Relaxed surfaces of SiO2 (I-42d)

Miller indices refer to the conventional cell with roughly a = 5.0 Å, c = 7.3 Å. A slab's termination, or an adsorbate's site, needn't be the most stable one. Unless it was free, the lattice is the bulk crystal's, which may come from another functional.

A (100) slab (40 O and 20 Si atoms), relaxed in r2SCAN+rVV10 with the first 20 atoms held:
60
Lattice="7.2955 0 0 0 9.7319 0 0 0 25.8849" pbc="T T F"
O 0.912 3.649 11.05
O 0.912 8.515 11.05
O 6.384 0.54 11.726
O 2.736 1.893 11.726
O 6.384 5.406 11.726
O 2.736 6.759 11.726
O 4.56 3.649 12.402
O 4.56 8.515 12.402
Si 5.472 0 12.942
Si 3.648 2.433 12.942
Si 5.472 4.866 12.942
Si 3.648 7.299 12.942
O 4.56 1.216 13.483
O 4.56 6.082 13.483
O 2.736 2.973 14.159
O 6.384 4.326 14.159
O 2.736 7.839 14.159
O 6.384 9.192 14.159
O 0.912 1.216 14.835
O 0.912 6.082 14.835
O 4.349 0.718 7.454
O 4.346 5.582 7.455
O 4.836 3.072 8.208
O 4.834 7.938 8.201
Si 3.915 1.833 8.621
Si 5.012 4.602 8.623
Si 3.916 6.7 8.62
Si 5.011 9.467 8.621
O 2.63 2.677 9.147
O 6.535 4.505 9.14
O 2.631 7.543 9.147
O 6.533 9.369 9.141
O 4.275 0.691 9.779
O 4.279 5.561 9.78
O 0.885 1.219 10.036
O 0.886 6.086 10.036
Si 7.293 0.005 10.51
Si 1.801 2.408 10.523
Si 7.294 4.871 10.51
Si 1.801 7.275 10.523
Si 1.801 2.457 15.362
Si 7.294 4.861 15.374
Si 1.801 7.323 15.362
Si 7.293 9.727 15.375
O 0.886 3.646 15.849
O 0.885 8.513 15.849
O 4.279 4.171 16.105
O 4.275 9.041 16.106
O 6.533 0.363 16.744
O 2.631 2.189 16.738
O 6.535 5.227 16.745
O 2.63 7.055 16.738
Si 5.011 0.264 17.264
Si 3.916 3.032 17.265
Si 5.012 5.13 17.262
Si 3.915 7.898 17.264
O 4.834 1.794 17.684
O 4.836 6.66 17.677
O 4.346 4.15 18.43
O 4.349 9.013 18.43

A (100) slab (64 O and 32 Si atoms), relaxed in r2SCAN+rVV10 with the first 32 atoms held:
96
Lattice="7.2955 0 0 0 9.7319 0 0 0 33.1838" pbc="T T F"
O 4.56 1.216 13.483
O 4.56 6.082 13.483
O 2.736 2.973 14.159
O 6.384 4.326 14.159
O 2.736 7.839 14.159
O 6.384 9.192 14.159
O 0.912 1.216 14.835
O 0.912 6.082 14.835
Si 0 0 15.375
Si 1.824 2.433 15.375
Si 0 4.866 15.375
Si 1.824 7.299 15.375
O 0.912 3.649 15.916
O 0.912 8.515 15.916
O 6.384 0.54 16.592
O 2.736 1.893 16.592
O 6.384 5.406 16.592
O 2.736 6.759 16.592
O 4.56 3.649 17.268
O 4.56 8.515 17.268
Si 5.472 0 17.808
Si 3.648 2.433 17.808
Si 5.472 4.866 17.808
Si 3.648 7.299 17.808
O 4.56 1.216 18.349
O 4.56 6.082 18.349
O 2.736 2.973 19.025
O 6.384 4.326 19.025
O 2.736 7.839 19.025
O 6.384 9.192 19.025
O 0.912 1.216 19.701
O 0.912 6.082 19.701
O 4.747 1.302 7.639
O 4.446 5.734 7.718
O 4.886 8.336 8.165
Si 5.267 0.084 8.648
Si 4.118 7.029 8.706
Si 4.025 2.054 8.929
O 2.454 2.377 9.024
Si 5.192 4.957 8.982
O 6.816 0.029 9.075
O 6.798 4.861 9.072
O 2.639 7.521 9.077
O 4.698 3.47 9.274
O 4.42 0.77 9.902
O 4.742 6.198 9.998
O 0.485 6.887 10.337
Si 0.151 0.45 10.512
O 0.391 2.045 10.484
Si 1.8 2.799 10.464
Si 0.207 5.311 10.469
Si 1.848 7.715 10.484
O 1.547 4.393 10.615
O 1.485 9.276 10.718
O 6.462 0.292 11.746
O 2.701 2.18 11.659
O 2.644 7.013 11.702
O 6.552 5.166 11.753
O 4.585 3.663 12.418
O 4.554 8.514 12.418
Si 3.654 2.465 12.934
Si 5.507 4.866 12.931
Si 3.638 7.312 12.936
Si 5.47 9.71 12.946
Si 1.823 2.455 20.238
Si 7.286 4.852 20.248
Si 0.007 9.7 20.249
Si 1.859 7.298 20.252
O 0.907 3.651 20.766
O 0.937 8.501 20.766
O 2.815 2.141 21.438
O 2.904 6.998 21.431
O 6.349 0.253 21.525
O 6.291 5.152 21.482
O 5.133 2.889 22.466
O 5.195 7.772 22.569
O 4.039 0.388 22.7
Si 3.799 1.983 22.672
Si 5.496 4.45 22.7
Si 3.855 6.854 22.714
Si 5.448 9.366 22.72
O 4.132 5.277 22.847
O 1.094 5.967 23.186
O 0.772 1.663 23.282
O 1.05 8.695 23.91
O 3.169 2.404 24.109
O 6.287 4.644 24.107
O 3.15 7.304 24.112
O 6.102 0.056 24.16
Si 1.544 7.208 24.202
Si 0.378 0.379 24.255
Si 1.619 2.349 24.536
Si 0.471 5.135 24.478
O 1.238 3.829 25.019
O 1.1 1.131 25.545
O 0.799 6.431 25.466

A (110) slab (20 O and 10 Si atoms), relaxed in r2SCAN+rVV10:
30
Lattice="5.0144 0 0 -0.2926 5.0059 0 0 0 30.1596" pbc="T T F"
O 0.153 4.227 6.834
Si 4.84 2.956 7.581
O 3.411 2.26 7.802
O 0.857 2.143 8.515
Si 2.365 2.431 9.021
O 2.54 3.935 9.572
O 2.69 1.438 10.247
Si 2.195 4.938 10.779
O 0.674 4.682 11.256
O 3.181 4.697 12.035
Si 4.702 4.968 12.502
O 0.178 1.492 12.976
O 0.028 3.995 13.743
Si 4.856 2.464 14.22
O 3.341 2.185 14.698
O 0.834 2.185 15.461
Si 2.349 2.464 15.94
O 2.535 3.995 16.416
O 2.685 1.492 17.183
Si 2.195 4.968 17.658
O 0.674 4.697 18.125
O 3.181 4.682 18.904
Si 4.703 4.938 19.381
O 0.183 1.438 19.913
O 0.033 3.935 20.587
Si -0.143 2.431 21.139
O 3.365 2.143 21.645
O 0.904 2.26 22.357
Si 2.332 2.956 22.578
O 2.661 4.227 23.326

A (111) slab (56 O and 28 Si atoms), relaxed in r2SCAN+rVV10 with the first 30 atoms held:
84
Lattice="8.7693 0 0 -3.3693 12.6593 0 0 0 24.612" pbc="T T F"
Si 2.867 0.647 10.793
O 1.642 5.431 10.75
O 4.134 6.238 10.837
Si 5.567 6.977 10.793
O 4.342 11.76 10.75
O -1.936 12.568 10.837
O 7.168 3.904 11.528
O 1.099 10.233 11.528
Si 0 0 11.571
O 8.31 1.546 11.615
Si 2.7 6.33 11.571
O 2.241 7.876 11.615
O 3.326 0.971 12.306
Si 7.252 2.518 12.349
O 6.026 7.301 12.306
Si 1.183 8.847 12.349
O 5.818 1.779 12.393
O -0.251 8.108 12.393
Si 4.385 1.87 13.127
O 2.784 5.774 13.084
Si -1.685 8.2 13.127
O 5.484 12.104 13.084
O 3.926 3.417 13.171
O -2.144 9.746 13.171
O 7.711 2.842 13.862
O 1.434 3.649 13.949
Si 2.867 4.388 13.905
O 1.642 9.171 13.862
O 4.134 9.979 13.949
Si 5.567 10.718 13.905
O -0.657 10.876 6.763
O 6.829 2.213 7.133
Si 8.347 1.117 7.237
O 0.971 8.737 7.294
Si -0.547 9.665 7.684
O 1.084 1.786 7.847
O 4.036 2.354 7.755
O 3.764 8.216 7.838
O -1.998 8.712 7.764
Si 2.187 7.942 7.878
Si 5.591 2.646 8.004
Si 2.444 2.476 8.435
O 2.224 4.081 8.442
O 1.689 6.544 8.438
Si 5.303 8.913 8.436
O 7.568 0.273 8.467
O 4.92 10.464 8.463
O 5.984 3.607 9.209
O -0.238 4.575 9.201
Si 1.292 5.139 9.216
O 2.452 10.832 9.229
Si 3.945 11.509 9.213
O -0.082 9.87 9.267
O 2.733 2.016 9.945
O 5.369 8.323 9.928
Si 7.124 4.504 10.031
O 6.608 6.018 10.029
Si 1.001 10.812 10.014
O 0.572 12.37 10.047
O -0.456 11.872 14.194
O 4.575 1.193 14.596
O -0.608 5.265 14.638
O -1.616 7.655 14.624
Si -0.02 3.787 14.676
Si 2.722 9.952 14.761
O 2.171 11.437 15.085
Si 0.841 12.351 15.109
O 3.433 4.723 15.358
O -2.648 11.08 15.401
O 1.231 0.983 15.537
Si -1.447 12.167 15.499
Si -1.427 6.337 15.571
O 5.842 5.733 15.793
O 1.139 6.976 15.861
O 2.894 9.067 16.113
O 0.061 3.182 16.182
Si 2.482 7.529 16.363
Si 4.452 5.285 16.519
O -0.101 12.257 16.474
Si 0.347 1.692 16.698
O 3.707 6.729 16.94
O -0.766 6.629 17.001
O 4.634 4.285 17.713
O -0.126 0.974 17.936

A (103) slab (40 O and 20 Si atoms), relaxed in r2SCAN+rVV10 with the first 22 atoms held:
60
Lattice="8.5147 0 0 2.7808 9.3261 0 0 0 24.5965" pbc="T T F"
O 4.096 2.587 10.364
O 5.486 7.25 10.364
Si 4.602 1.167 10.939
Si 5.992 5.83 10.939
O 6.19 1.257 11.211
O 7.58 5.92 11.211
Si 7.469 0.312 11.482
Si 8.859 4.975 11.482
O 8.67 1.223 12.057
O 10.061 5.886 12.057
O 3.795 0.843 12.298
O 5.186 5.506 12.298
O 8.439 3.831 12.54
O 9.83 8.494 12.54
Si 8.945 2.41 13.114
Si 10.336 7.073 13.114
O 2.019 2.501 13.386
O 3.409 7.164 13.386
Si 3.298 1.556 13.658
Si 4.688 6.219 13.658
O 4.499 2.467 14.232
O 5.89 7.13 14.232
O 8.648 6.669 6.192
Si 8.853 7.168 7.616
O 10.14 8.293 7.83
O 8.686 3.734 7.932
Si 7.528 2.684 8.21
O 5.937 2.905 8.321
O 7.285 7.572 8.347
O 8.197 1.281 8.356
O 4.462 8.693 8.53
O 3.077 4.089 8.561
O 9.595 6.05 8.673
Si 2.81 8.973 8.672
Si 1.437 4.514 8.782
Si 4.547 3.62 9.219
Si 6.02 8.227 9.157
O 4.015 0.165 9.835
O 5.478 4.77 9.832
O 10.899 8.869 10.232
O 9.503 4.077 10.284
O 9.313 6.675 14.312
O 7.975 2.124 14.367
O 3.208 0.404 14.762
O 4.569 5.042 14.767
Si 4.7 3.569 15.387
Si 5.964 8.247 15.429
Si 9.115 7.304 15.808
Si 7.736 2.43 15.934
O 10.289 8.374 15.932
O 7.543 7.82 16.029
O 6.165 3.127 16.073
O 8.885 3.613 16.249
O 4.55 8.366 16.245
O 3.135 3.754 16.274
Si 1.689 4.451 16.388
O 9.783 5.949 16.661
O 8.308 1.21 16.783
Si 3.014 8.868 16.982
O 2.932 8.351 18.411

A (110) slab (28 O and 14 Si atoms), relaxed in r2SCAN+rVV10 with the first 12 atoms held:
42
Lattice="5.0144 0 0 -0.2926 5.0059 0 0 0 37.0411" pbc="T T F"
O 0.845 2.225 15.462
Si 2.361 2.503 15.94
O 2.55 4.032 16.418
O 2.696 1.529 17.182
Si 2.507 0 17.66
O 0.699 4.728 18.139
O 3.206 4.728 18.903
Si 0 0 19.381
O 0.189 1.529 19.859
O 0.043 4.032 20.623
Si -0.146 2.503 21.101
O 3.352 2.225 21.579
O 0.174 4.271 6.838
Si -0.156 2.998 7.583
O 3.429 2.304 7.804
O 0.874 2.18 8.513
Si 2.381 2.47 9.021
O 2.55 3.975 9.572
O 2.705 1.478 10.248
Si 2.207 4.979 10.779
O 0.685 4.724 11.256
O 3.193 4.735 12.036
Si 5.006 0.002 12.502
O 0.189 1.532 12.977
O 0.04 4.034 13.743
Si -0.147 2.504 14.22
O 3.352 2.225 14.698
O 0.845 2.225 22.343
Si 2.361 2.504 22.821
O 2.547 4.034 23.298
O 2.696 1.532 24.064
Si 2.499 0.002 24.539
O 0.685 4.735 25.006
O 3.193 4.724 25.785
Si 4.715 4.979 26.262
O 0.198 1.478 26.793
O 0.043 3.975 27.469
Si -0.126 2.47 28.02
O 3.382 2.18 28.528
O 0.922 2.304 29.237
Si 2.351 2.998 29.459
O 2.681 4.271 30.203
